Relaxed structures: ZnS0.3125Se0.6875/GaAs0.5625P0.4375 on GaAs(110)

Each layer is strained to the substrate's lattice, and an alloy is one quasirandom cell.

A superlattice of the two layers (As18Ga32P14S10Se22Zn32), relaxed in r2SCAN:
128
Lattice="7.9917 0 0 0 11.302 0 0 0 31.1267" pbc="T T T"
Zn 0.001 5.59 0.825
Zn 7.984 0.071 0.936
S 1.988 4.213 0.94
S 6.009 4.215 0.944
Zn 4.004 5.612 0.889
Zn 4.007 11.263 0.933
Se 1.984 9.83 0.965
Se 6.013 9.832 0.95
Zn 1.927 2.764 2.812
Se 4.002 1.424 2.89
S 7.975 1.418 2.878
Zn 6.051 2.814 2.867
S 4.009 6.94 2.869
Se 7.986 6.954 2.869
Zn 2.067 8.294 2.893
Zn 5.932 8.307 2.87
Zn 7.985 0 4.755
Se 2 4.191 4.799
S 5.989 4.179 4.8
Zn 7.922 5.513 4.819
Zn 4.062 5.554 4.759
Se 1.99 9.84 4.796
Se 5.993 9.838 4.79
Zn 3.992 11.259 4.832
Se 4.006 1.415 6.791
Se 7.978 1.411 6.777
Zn 2.001 2.82 6.824
Zn 5.987 2.87 6.768
Se 4.002 6.96 6.777
Se 7.978 6.959 6.784
Zn 1.986 8.383 6.765
Zn 5.998 8.399 6.771
S 1.993 4.194 8.723
S 5.987 4.19 8.723
Zn 7.982 5.471 8.728
Se 1.991 9.837 8.731
Se 5.996 9.833 8.742
Zn 4.003 11.243 8.732
Zn 3.995 5.508 8.77
Zn 7.979 11.289 8.782
S 7.971 1.421 10.644
Zn 1.924 2.766 10.585
Zn 6.041 2.81 10.636
S 4.004 6.941 10.647
Zn 2.069 8.305 10.646
Se 3.995 1.425 10.664
Se 7.984 6.96 10.664
Zn 5.924 8.313 10.656
Zn 4.066 5.548 12.544
Zn 7.98 11.269 12.498
Se 1.998 4.187 12.574
S 5.992 4.176 12.562
Zn 7.922 5.516 12.626
Se 1.987 9.826 12.562
Se 5.992 9.822 12.587
Zn 3.99 11.225 12.589
Se 7.973 1.378 14.526
Zn 5.993 2.884 14.545
Se 4.017 7.036 14.527
Se 4.016 1.385 14.555
Zn 2 2.815 14.606
Se 7.966 7.037 14.564
Zn 1.992 8.471 14.612
Zn 5.993 8.541 14.694
As 2 4.283 16.512
As 5.994 4.279 16.518
As 2.002 9.935 16.527
Ga 3.999 5.673 16.599
Ga 7.99 5.667 16.612
P 5.993 9.947 16.553
Ga 4.045 11.288 16.595
Ga 7.946 11.283 16.59
As 4.011 1.475 18.52
As 7.98 1.475 18.524
Ga 2 2.888 18.502
As 4.011 7.174 18.527
As 7.98 7.177 18.521
Ga 5.999 8.625 18.516
Ga 5.996 2.93 18.554
Ga 1.996 8.585 18.556
Ga 0 0.011 20.503
As 1.992 4.327 20.475
P 6.007 4.325 20.477
Ga 4.051 5.708 20.506
Ga 7.944 5.725 20.493
P 1.992 9.95 20.485
P 6.004 9.952 20.482
Ga 3.999 11.271 20.458
As 4.013 1.471 22.373
P 7.979 1.463 22.383
Ga 1.953 2.825 22.396
Ga 6.043 2.873 22.353
P 4.013 7.159 22.381
P 7.981 7.161 22.376
Ga 2.001 8.487 22.355
Ga 5.997 8.529 22.394
Ga 4.053 0.02 24.321
Ga 7.942 0.053 24.29
As 1.993 4.32 24.328
As 6.005 4.322 24.332
Ga 0.002 5.764 24.285
Ga 4 5.753 24.286
As 1.996 9.956 24.323
P 6.004 9.953 24.31
As 4.016 1.453 26.295
As 7.978 1.454 26.304
Ga 2 2.865 26.295
As 4.015 7.165 26.292
As 7.979 7.169 26.278
Ga 1.995 8.574 26.339
Ga 6.003 8.623 26.275
Ga 5.997 2.917 26.35
As 1.993 4.33 28.25
Ga 7.946 5.718 28.24
P 6.002 9.956 28.245
Ga 0.001 0.025 28.304
P 6.004 4.327 28.267
Ga 4.047 5.708 28.269
P 1.995 9.956 28.268
Ga 4 11.293 28.258
Ga 5.999 8.408 30.047
Ga 1.959 2.81 30.148
Ga 6.034 2.843 30.117
P 7.987 7.089 30.147
Ga 1.998 8.402 30.057
As 4.005 1.464 30.192
P 7.985 1.473 30.194
P 4.006 7.089 30.178
